Relaxed structures from a DFT study of a free-standing (110) film of 12 cation layers cut from tetragonal (P42/nmc) ZrO2; indexed on a 3.6 × 3.6 × 5.2 Å cell, bare

They can include metastable forms, forms that only their symmetry keeps from distorting, and reference structures, such as a clean host or a free molecule. Many lattices were held, and may come from another functional. Learned potentials proposed many of the starting structures, and made any amorphous part.

A film (48 O and 24 Zr atoms), relaxed in r2SCAN+rVV10:
72
Lattice="5.0837 0 0 0 5.2038 0 0 0 44.3" pbc="T T F"
O 4.086 1.681 7.023
O 1.545 4.276 7.031
Zr 2.856 0.412 7.934
Zr 0.315 3.006 7.944
O 4.013 4.204 8.832
O 1.464 1.577 8.854
O 3.902 1.459 9.662
O 1.347 4.029 9.669
Zr 5.019 0 10.605
Zr 2.475 2.591 10.64
O 1.24 1.268 11.623
O 3.756 3.95 11.615
O 3.752 1.329 12.189
O 1.225 3.863 12.191
Zr 5.028 2.602 13.187
Zr 2.485 5.202 13.232
O 1.253 1.429 14.277
O 3.709 3.763 14.275
O 3.734 1.158 14.703
O 1.227 4.034 14.702
Zr 2.482 2.598 15.777
Zr 5.025 5.2 15.777
O 1.248 1.091 16.916
O 3.718 4.106 16.916
O 3.724 1.53 17.193
O 1.243 3.668 17.194
Zr 2.484 5.201 18.313
Zr 5.024 2.6 18.35
O 1.233 1.539 19.541
O 3.735 3.662 19.541
O 3.737 1.026 19.67
O 1.23 4.174 19.671
Zr 5.026 0 20.9
Zr 2.483 2.601 20.857
O 1.215 1.053 22.149
O 3.756 1.584 22.152
O 1.215 3.62 22.154
O 3.755 4.152 22.15
Zr 2.485 0.002 23.402
Zr 5.025 2.604 23.445
O 3.772 1.03 24.635
O 1.198 4.179 24.638
O 1.195 1.543 24.757
O 3.774 3.666 24.757
Zr 5.026 0.004 25.99
Zr 2.483 2.606 25.952
O 3.786 1.541 27.112
O 1.183 3.67 27.116
O 1.178 1.095 27.382
O 3.79 4.116 27.381
Zr 2.481 0 28.523
Zr 5.023 2.604 28.528
O 3.772 1.156 29.601
O 1.193 4.049 29.606
O 1.167 1.442 30.023
O 3.795 3.764 30.02
Zr 5.023 0.003 31.071
Zr 2.481 2.604 31.113
O 3.763 1.346 32.11
O 1.199 3.861 32.118
O 1.201 1.239 32.685
O 3.772 3.94 32.674
Zr 5 2.604 33.656
Zr 2.461 5.191 33.702
O 3.861 1.179 34.632
O 1.336 3.74 34.645
O 3.971 3.639 35.436
O 1.439 1.005 35.465
Zr 2.817 2.212 36.351
Zr 0.275 4.803 36.366
O 4.049 0.943 37.265
O 1.505 3.534 37.277

A film (48 O and 24 Zr atoms), relaxed in r2SCAN+rVV10:
72
Lattice="5.0837 0 0 0 5.2038 0 0 0 44.2" pbc="T T F"
O 1.475 0.958 6.986
O 4.019 3.569 6.996
Zr 0.244 2.228 7.899
Zr 2.788 4.84 7.912
O 3.946 1.057 8.831
O 1.417 3.626 8.799
O 1.317 1.152 9.612
O 3.845 3.793 9.622
Zr 4.989 0.008 10.602
Zr 2.452 2.595 10.553
O 3.761 1.346 11.585
O 1.189 3.844 11.571
O 1.185 1.261 12.14
O 3.75 3.955 12.143
Zr 2.463 5.203 13.144
Zr 5.004 2.602 13.183
O 3.773 1.164 14.237
O 1.143 4.046 14.232
O 1.168 1.45 14.652
O 3.747 3.759 14.65
Zr 5.001 0.001 15.727
Zr 2.46 2.602 15.731
O 3.765 1.512 16.874
O 1.152 3.694 16.872
O 1.158 1.065 17.14
O 3.76 4.14 17.139
Zr 2.46 0.001 18.301
Zr 5.001 2.603 18.264
O 3.749 1.063 19.496
O 1.169 4.144 19.495
O 1.172 1.576 19.618
O 3.746 3.632 19.617
Zr 5.002 0.002 20.809
Zr 2.459 2.604 20.85
O 1.187 1.022 22.103
O 3.729 1.553 22.102
O 1.187 3.658 22.1
O 3.729 4.188 22.101
Zr 2.459 0.003 23.394
Zr 5.001 2.605 23.353
O 1.202 1.577 24.587
O 3.713 3.632 24.585
O 3.709 1.064 24.708
O 1.205 4.146 24.705
Zr 5 0.003 25.901
Zr 2.458 2.605 25.938
O 1.215 1.068 27.065
O 3.698 4.144 27.064
O 3.692 1.516 27.33
O 1.22 3.697 27.327
Zr 2.457 0.004 28.476
Zr 5 2.607 28.471
O 1.203 1.451 29.552
O 3.707 3.759 29.552
O 3.682 1.162 29.969
O 1.228 4.047 29.964
Zr 2.457 2.606 31.019
Zr 5 0.004 31.058
O 1.204 1.252 32.059
O 3.721 3.949 32.063
O 3.726 1.364 32.63
O 1.213 3.86 32.616
Zr 2.442 5.199 33.599
Zr 4.989 2.612 33.65
O 1.293 1.408 34.581
O 3.848 4.05 34.59
O 3.944 1.57 35.4
O 1.388 4.138 35.368
Zr 0.226 0.35 36.287
Zr 2.765 2.962 36.299
O 1.459 1.621 37.204
O 3.998 4.233 37.214

A film (48 O and 24 Zr atoms), relaxed in r2SCAN+rVV10:
72
Lattice="5.0837 0 0 0 5.2038 0 0 0 44.6" pbc="T T F"
O 4.165 1.751 7.006
O 1.623 4.353 7.006
Zr 2.937 0.483 7.911
Zr 0.396 3.085 7.911
O 1.534 1.649 8.804
O 4.076 4.251 8.804
O 3.94 1.476 9.668
O 1.398 4.078 9.668
Zr 5.051 0.017 10.609
Zr 2.509 2.619 10.609
O 1.266 1.327 11.576
O 3.808 3.929 11.576
O 3.802 1.309 12.225
O 1.26 3.911 12.225
Zr 2.538 0.002 13.213
Zr 5.08 2.604 13.212
O 1.258 1.296 14.215
O 3.8 3.898 14.215
O 3.801 1.295 14.807
O 1.259 3.897 14.807
Zr 5.08 0.004 15.814
Zr 2.538 2.606 15.814
O 1.275 1.296 16.826
O 3.816 3.898 16.826
O 3.818 1.296 17.394
O 1.276 3.898 17.394
Zr 2.542 0.001 18.409
Zr 0 2.603 18.409
O 1.269 1.299 19.426
O 3.81 3.9 19.426
O 3.809 1.298 19.985
O 1.267 3.9 19.985
Zr 2.539 2.599 21.003
Zr 5.08 5.201 21.003
O 1.264 1.301 22.021
O 3.806 3.903 22.021
O 3.806 1.301 22.578
O 1.264 3.903 22.578
Zr 5.08 2.599 23.597
Zr 2.538 5.201 23.597
O 1.269 1.301 24.614
O 3.811 3.903 24.614
O 3.81 1.301 25.173
O 1.269 3.903 25.173
Zr 2.538 2.599 26.19
Zr 5.08 5.201 26.19
O 1.261 1.305 27.205
O 3.802 3.907 27.205
O 3.802 1.305 27.773
O 1.26 3.907 27.773
Zr 5.078 2.601 28.786
Zr 2.536 5.203 28.786
O 1.266 1.302 29.792
O 3.808 3.904 29.792
O 3.809 1.301 30.385
O 1.268 3.903 30.385
Zr 5.077 0.002 31.387
Zr 2.535 2.604 31.387
O 1.277 1.289 32.374
O 3.819 3.89 32.374
O 3.815 1.268 33.023
O 1.273 3.87 33.023
Zr 0.028 2.579 33.99
Zr 2.57 5.181 33.99
O 1.137 1.118 34.931
O 3.679 3.72 34.931
O 3.541 0.944 35.797
O 0.999 3.546 35.797
Zr 2.138 2.11 36.69
Zr 4.68 4.712 36.69
O 0.911 0.841 37.594
O 3.453 3.443 37.594
